Relaxed structures: Hf3Pd5

In Hf3Pd5, one Pd atom in 20 (site 2 of 3) was replaced by Ni or Zn. All runs used one cell of 32 atoms, in which the atoms and the lattice relaxed.

Ni substituting for Pd (site 2 of 3) in Hf3Pd5 (P4/mmm), 1 in 20, relaxed in r2SCAN:
{"group": "I4mm", "cell": {"a": 6.83, "c": 23.382}, "sites": [["Hf", "2a", 0, 0, 0.5018], ["Hf", "2a", 0, 0, 0.9993], ["Hf", "4b", 0, 0.5, 0.0002], ["Hf", "8c", 0.2461, 0.2461, 0.1791], ["Hf", "8c", 0.2493, 0.2493, 0.8194], ["Ni", "2a", 0, 0, 0.1296], ["Pd", "2a", 0, 0, 0.2485], ["Pd", "2a", 0, 0, 0.373], ["Pd", "2a", 0, 0, 0.6248], ["Pd", "2a", 0, 0, 0.7496], ["Pd", "2a", 0, 0, 0.8743], ["Pd", "4b", 0, 0.5, 0.1258], ["Pd", "4b", 0, 0.5, 0.2499], ["Pd", "4b", 0, 0.5, 0.3738], ["Pd", "8c", 0.2404, 0.2404, 0.0612], ["Pd", "8c", 0.2475, 0.2475, 0.4403]]}

Ni substituting for Pd (site 2 of 3) in Hf3Pd5 (P4/mmm), 1 in 20, relaxed in PBEsol:
{"group": "I4mm", "cell": {"a": 6.799, "c": 23.146}, "sites": [["Hf", "2a", 0, 0, 0.5019], ["Hf", "2a", 0, 0, 0.9992], ["Hf", "4b", 0, 0.5, 0.0001], ["Hf", "8c", 0.2463, 0.2463, 0.1794], ["Hf", "8c", 0.2494, 0.2494, 0.8193], ["Ni", "2a", 0, 0, 0.1295], ["Pd", "2a", 0, 0, 0.2486], ["Pd", "2a", 0, 0, 0.373], ["Pd", "2a", 0, 0, 0.6248], ["Pd", "2a", 0, 0, 0.7496], ["Pd", "2a", 0, 0, 0.8744], ["Pd", "4b", 0, 0.5, 0.1257], ["Pd", "4b", 0, 0.5, 0.2499], ["Pd", "4b", 0, 0.5, 0.3738], ["Pd", "8c", 0.2405, 0.2405, 0.0614], ["Pd", "8c", 0.2472, 0.2472, 0.4399]]}

Zn substituting for Pd (site 2 of 3) in Hf3Pd5 (P4/mmm), 1 in 20, relaxed in r2SCAN:
{"group": "I4mm", "cell": {"a": 6.846, "c": 23.426}, "sites": [["Hf", "2a", 0, 0, 0.5017], ["Hf", "2a", 0, 0, 0.9949], ["Hf", "4b", 0, 0.5, 0.001], ["Hf", "8c", 0.2471, 0.2471, 0.6814], ["Hf", "8c", 0.2498, 0.2498, 0.3203], ["Pd", "2a", 0, 0, 0.242], ["Pd", "2a", 0, 0, 0.3724], ["Pd", "2a", 0, 0, 0.6239], ["Pd", "2a", 0, 0, 0.7493], ["Pd", "2a", 0, 0, 0.8737], ["Pd", "4b", 0, 0.5, 0.1275], ["Pd", "4b", 0, 0.5, 0.2512], ["Pd", "4b", 0, 0.5, 0.3744], ["Pd", "8c", 0.2382, 0.2382, 0.0618], ["Pd", "8c", 0.246, 0.246, 0.4406], ["Zn", "2a", 0, 0, 0.1179]]}

Zn substituting for Pd (site 2 of 3) in Hf3Pd5 (P4/mmm), 1 in 20, relaxed in PBEsol:
{"group": "I4mm", "cell": {"a": 6.813, "c": 23.194}, "sites": [["Hf", "2a", 0, 0, 0.5017], ["Hf", "2a", 0, 0, 0.9949], ["Hf", "4b", 0, 0.5, 0.0008], ["Hf", "8c", 0.2471, 0.2471, 0.6816], ["Hf", "8c", 0.2498, 0.2498, 0.3201], ["Pd", "2a", 0, 0, 0.2428], ["Pd", "2a", 0, 0, 0.3725], ["Pd", "2a", 0, 0, 0.6239], ["Pd", "2a", 0, 0, 0.7494], ["Pd", "2a", 0, 0, 0.8738], ["Pd", "4b", 0, 0.5, 0.1273], ["Pd", "4b", 0, 0.5, 0.251], ["Pd", "4b", 0, 0.5, 0.3745], ["Pd", "8c", 0.2386, 0.2386, 0.062], ["Pd", "8c", 0.2459, 0.2459, 0.4402], ["Zn", "2a", 0, 0, 0.1182]]}
